Relaxed structures from a DFT study of ZnCl2 adsorbed on amorphous InGaZnO4 with 6.9 OH per nm²

They can include metastable forms and reference structures, such as a clean host or a free molecule. Learned potentials proposed many of the starting structures, and made any amorphous part.

A slab (Cl2Ga12H14In12O55Zn13), relaxed in r2SCAN+rVV10 with the first 49 atoms held:
108
Lattice="10.829 0 0 0.3179 10.7511 0 0 0 33" pbc="T T F"
H 6.159 1.301 5.038
H 9.985 6.903 5
O 6.706 1.677 5.732
H 1.831 8.44 5.737
O 10.09 6.826 5.95
H 6.772 5.285 6.134
O 8.868 9.608 6.05
O 2.513 8.651 6.381
H 3.297 10.146 6.561
Zn 3.717 7.121 6.902
Zn 6.086 3.032 7.03
O 6.423 4.947 6.963
O 2.601 5.678 7.016
In 7.698 0.346 7.124
Zn 0.766 6.134 7.088
Ga 9.493 8.29 7.071
O 3.888 10.652 7.162
O 5.386 7.717 7.442
O 4.489 2.702 8.114
O 0.259 7.92 8.051
O 1.716 3.176 8.243
Zn 1.709 9.127 8.236
Ga 4.83 9.322 8.173
O 7.258 2.042 8.269
In 2.622 1.39 8.402
H 9.552 5.044 8.396
O 10.501 5.272 8.447
O 8.415 7.617 8.45
O 6.345 10.305 8.376
In 3.377 4.463 8.578
In 6.727 6.307 8.645
O 9.246 10.389 8.787
O 0.994 0.127 8.881
O 3.435 8.629 9.243
In 5.629 1.426 9.6
O 8.09 4.944 9.619
O 4.987 5.459 9.582
Ga 10.218 0.599 9.681
O 9.913 2.411 9.734
Zn 8.079 2.971 9.749
In 10.23 7.105 9.838
In 7.68 9.351 9.783
In 0.573 3.853 9.89
O 3.678 0.929 10.12
O 2.184 5.177 10.183
Zn 4.381 7.154 10.381
O 6.287 7.765 10.385
O 6.467 2.804 10.964
Zn 2.419 8.977 10.968
O 0.578 8.511 10.833
O 6.617 0.095 10.971
O 1.5 2.348 11.212
O 10.402 5.534 11.213
Zn 5.691 4.605 11.267
Ga 8.677 4.984 11.445
O 8.787 8.319 11.397
O 9.966 0.329 11.509
Ga 2.891 1.236 11.848
O 3.273 7.345 11.889
Ga 7.151 7.585 12.144
Ga 10.291 9.32 12.058
O 8.864 3.284 12.181
O 7.171 5.736 12.204
In 2.258 5.478 12.271
O 3.01 10.17 12.294
In 10.708 2.09 12.525
In 6.474 1.261 12.581
O 4.248 4.677 12.614
O 4.411 1.747 12.86
Zn 4.066 8.605 13.148
O 5.943 8.637 13.057
O 0.948 4.146 13.516
O 1.595 1.347 13.672
Ga 4.684 3.349 13.743
O 10.904 9.509 13.749
O 1.288 6.663 13.805
Ga 8.389 3.38 13.989
Zn 1.861 10.222 13.975
O 6.549 2.923 14.162
O 8.186 7.952 14.192
O 6.973 0.212 14.335
H 1.787 7.358 14.277
O 9.629 2.077 14.383
O 9.078 5.004 14.394
Ga 6.851 9.2 14.574
Ga 10.949 5.491 14.71
O 2.93 8.767 14.74
In 1.581 2.822 15.095
Zn 10.037 8.568 15.104
O 3.642 3.415 15.284
Ga 8.32 6.431 15.311
H 3.479 8.864 15.528
Zn 6.583 1.497 15.723
O 10.088 6.818 15.826
Zn 9.727 1.009 15.946
H 4.044 2.858 15.984
O 5.87 8.763 16.036
O 0.855 4.497 16.17
O 6.861 6.002 16.224
O 9.469 9.982 16.332
O 0.78 1.384 16.442
H 6.341 6.804 16.391
H 5.713 9.516 16.618
Cl 4.726 1.078 16.879
H 0.299 4.461 16.954
Cl 8.154 2.358 17.12
H 9.415 9.755 17.263
H 1.081 1.334 17.353

A slab (Cl2Ga12H14In12O55Zn13), relaxed in r2SCAN+rVV10 with the first 49 atoms held:
108
Lattice="10.829 0 0 0.3179 10.7511 0 0 0 33" pbc="T T F"
H 6.159 1.301 5.038
H 9.985 6.903 5
O 6.706 1.677 5.732
H 1.831 8.44 5.737
O 10.09 6.826 5.95
H 6.772 5.285 6.134
O 8.868 9.608 6.05
O 2.513 8.651 6.381
H 3.297 10.146 6.561
Zn 3.717 7.121 6.902
Zn 6.086 3.032 7.03
O 6.423 4.947 6.963
O 2.601 5.678 7.016
In 7.698 0.346 7.124
Zn 0.766 6.134 7.088
Ga 9.493 8.29 7.071
O 3.888 10.652 7.162
O 5.386 7.717 7.442
O 4.489 2.702 8.114
O 0.259 7.92 8.051
O 1.716 3.176 8.243
Zn 1.709 9.127 8.236
Ga 4.83 9.322 8.173
O 7.258 2.042 8.269
In 2.622 1.39 8.402
H 9.552 5.044 8.396
O 10.501 5.272 8.447
O 8.415 7.617 8.45
O 6.345 10.305 8.376
In 3.377 4.463 8.578
In 6.727 6.307 8.645
O 9.246 10.389 8.787
O 0.994 0.127 8.881
O 3.435 8.629 9.243
In 5.629 1.426 9.6
O 8.09 4.944 9.619
O 4.987 5.459 9.582
Ga 10.218 0.599 9.681
O 9.913 2.411 9.734
Zn 8.079 2.971 9.749
In 10.23 7.105 9.838
In 7.68 9.351 9.783
In 0.573 3.853 9.89
O 3.678 0.929 10.12
O 2.184 5.177 10.183
Zn 4.381 7.154 10.381
O 6.287 7.765 10.385
O 6.467 2.804 10.964
Zn 2.419 8.977 10.968
O 0.581 8.513 10.824
O 6.588 0.08 10.971
O 1.497 2.351 11.233
Zn 5.715 4.619 11.249
O 10.407 5.527 11.214
O 8.792 8.322 11.376
O 9.983 0.335 11.519
Ga 8.686 4.967 11.451
Ga 2.894 1.246 11.842
O 3.272 7.355 11.892
Ga 10.292 9.32 12.051
O 8.856 3.263 12.188
O 7.184 5.729 12.202
Ga 7.169 7.58 12.156
In 2.262 5.469 12.265
O 3.024 10.178 12.287
In 6.471 1.273 12.565
In 10.716 2.103 12.57
O 4.27 4.718 12.582
O 4.397 1.78 12.86
Zn 4.074 8.617 13.143
O 5.949 8.592 13.126
O 0.94 4.109 13.527
O 1.601 1.34 13.716
Ga 4.695 3.384 13.71
O 10.934 9.457 13.732
O 1.322 6.622 13.819
Zn 1.863 10.211 13.943
Ga 8.365 3.354 13.997
O 8.252 7.925 14.104
O 6.523 2.924 14.155
O 7.006 0.217 14.283
H 1.79 7.347 14.272
O 9.616 2.086 14.428
O 9.086 4.969 14.386
Ga 6.959 9.197 14.559
Ga 10.958 5.458 14.71
O 2.935 8.771 14.748
In 1.615 2.798 15.146
Zn 10.087 8.547 15.123
O 3.649 3.545 15.246
Ga 8.328 6.416 15.254
H 3.418 8.991 15.552
Zn 6.34 1.431 15.658
H 3.684 4.419 15.655
O 10.085 6.783 15.81
Zn 9.661 1.03 16.003
O 6.81 5.997 16.082
O 0.999 4.561 16.163
Cl 4.33 0.716 16.321
O 6.48 8.816 16.265
H 6.419 6.83 16.391
O 9.678 9.948 16.395
O 0.644 1.605 16.596
H 5.899 9.491 16.64
H 0.513 4.536 16.993
H 8.967 9.77 17.018
H 1.181 1.026 17.143
Cl 7.871 2.125 17.154

A slab (Cl2Ga12H14In12O55Zn13), relaxed in r2SCAN+rVV10 with the first 49 atoms held:
108
Lattice="10.829 0 0 0.3179 10.7511 0 0 0 33" pbc="T T F"
H 6.159 1.301 5.038
H 9.985 6.903 5
O 6.706 1.677 5.732
H 1.831 8.44 5.737
O 10.09 6.826 5.95
H 6.772 5.285 6.134
O 8.868 9.608 6.05
O 2.513 8.651 6.381
H 3.297 10.146 6.561
Zn 3.717 7.121 6.902
Zn 6.086 3.032 7.03
O 6.423 4.947 6.963
O 2.601 5.678 7.016
In 7.698 0.346 7.124
Zn 0.766 6.134 7.088
Ga 9.493 8.29 7.071
O 3.888 10.652 7.162
O 5.386 7.717 7.442
O 4.489 2.702 8.114
O 0.259 7.92 8.051
O 1.716 3.176 8.243
Zn 1.709 9.127 8.236
Ga 4.83 9.322 8.173
O 7.258 2.042 8.269
In 2.622 1.39 8.402
H 9.552 5.044 8.396
O 10.501 5.272 8.447
O 8.415 7.617 8.45
O 6.345 10.305 8.376
In 3.377 4.463 8.578
In 6.727 6.307 8.645
O 9.246 10.389 8.787
O 0.994 0.127 8.881
O 3.435 8.629 9.243
In 5.629 1.426 9.6
O 8.09 4.944 9.619
O 4.987 5.459 9.582
Ga 10.218 0.599 9.681
O 9.913 2.411 9.734
Zn 8.079 2.971 9.749
In 10.23 7.105 9.838
In 7.68 9.351 9.783
In 0.573 3.853 9.89
O 3.678 0.929 10.12
O 2.184 5.177 10.183
Zn 4.381 7.154 10.381
O 6.287 7.765 10.385
O 6.467 2.804 10.964
Zn 2.419 8.977 10.968
O 0.561 8.511 10.878
O 6.605 0.088 10.965
O 1.536 2.355 11.123
O 10.396 5.542 11.211
Zn 5.664 4.564 11.272
Ga 8.672 4.987 11.429
O 9.961 0.35 11.524
O 8.757 8.322 11.464
Ga 2.905 1.181 11.878
O 3.306 7.303 11.909
Ga 7.095 7.54 12.076
Ga 10.275 9.344 12.08
O 8.919 3.335 12.228
O 7.175 5.719 12.211
In 2.294 5.417 12.273
O 3.059 10.083 12.346
In 10.755 2.184 12.457
O 4.18 4.466 12.52
In 6.528 1.261 12.597
O 4.452 1.618 12.919
O 6.02 8.575 13.148
Zn 4.09 8.541 13.204
O 1.634 1.332 13.455
O 0.936 4.05 13.552
Ga 4.728 3.253 13.762
O 1.277 6.586 13.784
O 10.797 9.621 13.827
O 6.596 2.928 14.008
Ga 8.389 3.356 14.021
O 7.46 0.059 14.067
H 1.827 7.276 14.222
Zn 1.897 10.291 14.179
O 9.734 2.114 14.445
Ga 7.077 9.203 14.512
O 8.353 7.892 14.566
O 9.077 4.893 14.724
O 2.837 8.651 14.734
Zn 9.261 0.318 14.761
Ga 0.228 5.342 14.775
Cl 5.127 5.992 14.977
In 1.539 2.556 15.101
O 3.625 3.186 15.275
Zn 10.342 8.427 15.257
Ga 8.552 6.408 15.611
H 3.675 4.04 15.73
H 3.109 8.539 15.656
O 1.436 0.668 16.002
O 10.373 6.688 15.972
O 6.21 9.089 16.145
O 1.007 4.282 16.185
H 5.613 9.796 16.407
O 9.969 10.03 16.368
H 0.711 0.422 16.591
Zn 5.575 7.281 16.754
H 0.724 4.431 17.09
O 7.423 6.51 17.076
H 9.3 9.937 17.051
H 7.486 5.784 17.702
Cl 3.939 7.735 18.095

A slab (Ga12H14In12O55Zn12), relaxed in r2SCAN+rVV10 with the first 49 atoms held:
105
Lattice="10.829 0 0 0.3179 10.7511 0 0 0 29" pbc="T T F"
H 6.159 1.301 5.038
H 9.985 6.903 5
O 6.706 1.677 5.732
H 1.831 8.44 5.737
O 10.09 6.826 5.95
H 6.772 5.285 6.134
O 8.868 9.608 6.05
O 2.513 8.651 6.381
H 3.297 10.146 6.561
Zn 3.717 7.121 6.902
Zn 6.086 3.032 7.03
O 6.423 4.947 6.963
O 2.601 5.678 7.016
In 7.698 0.346 7.124
Zn 0.766 6.134 7.088
Ga 9.493 8.29 7.071
O 3.888 10.652 7.162
O 5.386 7.717 7.442
O 4.489 2.702 8.114
O 0.259 7.92 8.051
O 1.716 3.176 8.243
Zn 1.709 9.127 8.236
Ga 4.83 9.322 8.173
O 7.258 2.042 8.269
In 2.622 1.39 8.402
H 9.552 5.044 8.396
O 10.501 5.272 8.447
O 8.415 7.617 8.45
O 6.345 10.305 8.376
In 3.377 4.463 8.578
In 6.727 6.307 8.645
O 9.246 10.389 8.787
O 0.994 0.127 8.881
O 3.435 8.629 9.243
In 5.629 1.426 9.6
O 8.09 4.944 9.619
O 4.987 5.459 9.582
Ga 10.218 0.599 9.681
O 9.913 2.411 9.734
Zn 8.079 2.971 9.749
In 10.23 7.105 9.838
In 7.68 9.351 9.783
In 0.573 3.853 9.89
O 3.678 0.929 10.12
O 2.184 5.177 10.183
Zn 4.381 7.154 10.381
O 6.287 7.765 10.385
O 6.467 2.804 10.964
Zn 2.419 8.977 10.968
O 0.567 8.504 10.876
O 6.579 0.076 10.972
O 1.537 2.361 11.134
O 10.404 5.538 11.212
Zn 5.681 4.579 11.288
Ga 8.682 4.981 11.436
O 8.771 8.317 11.439
O 9.959 0.337 11.518
Ga 2.892 1.199 11.862
O 3.297 7.323 11.901
Ga 7.121 7.548 12.082
Ga 10.282 9.331 12.087
O 8.904 3.299 12.187
O 7.187 5.721 12.214
In 2.307 5.433 12.278
O 3.043 10.117 12.319
In 10.738 2.165 12.445
In 6.53 1.256 12.601
O 4.265 4.617 12.654
O 4.436 1.661 12.887
Zn 4.104 8.616 13.139
O 6.003 8.489 13.178
O 1.6 1.321 13.48
O 0.967 4.077 13.523
Ga 4.742 3.256 13.76
O 10.831 9.602 13.82
O 1.361 6.588 13.853
O 6.601 2.942 14.005
Ga 8.4 3.361 13.994
O 7.424 0.037 14.058
Zn 1.893 10.267 14.142
H 1.882 7.275 14.313
O 9.732 2.113 14.43
O 9.12 4.943 14.524
O 8.368 7.956 14.484
Ga 6.999 9.191 14.572
Ga 0.202 5.372 14.748
Zn 9.21 0.32 14.761
O 2.969 8.734 14.759
In 1.518 2.597 15.075
O 3.638 3.206 15.279
Zn 10.244 8.456 15.286
Ga 8.462 6.392 15.483
H 3.538 8.851 15.531
H 3.713 3.984 15.845
O 10.283 6.684 15.937
O 5.886 9.094 16.01
O 1.336 0.757 16.099
O 0.967 4.301 16.185
O 9.848 10.048 16.373
O 7.028 6.046 16.488
H 6.514 6.859 16.588
H 6.141 9.702 16.71
H 10.652 10.44 16.743
H 1.965 0.612 16.812
H 0.47 4.326 17.008
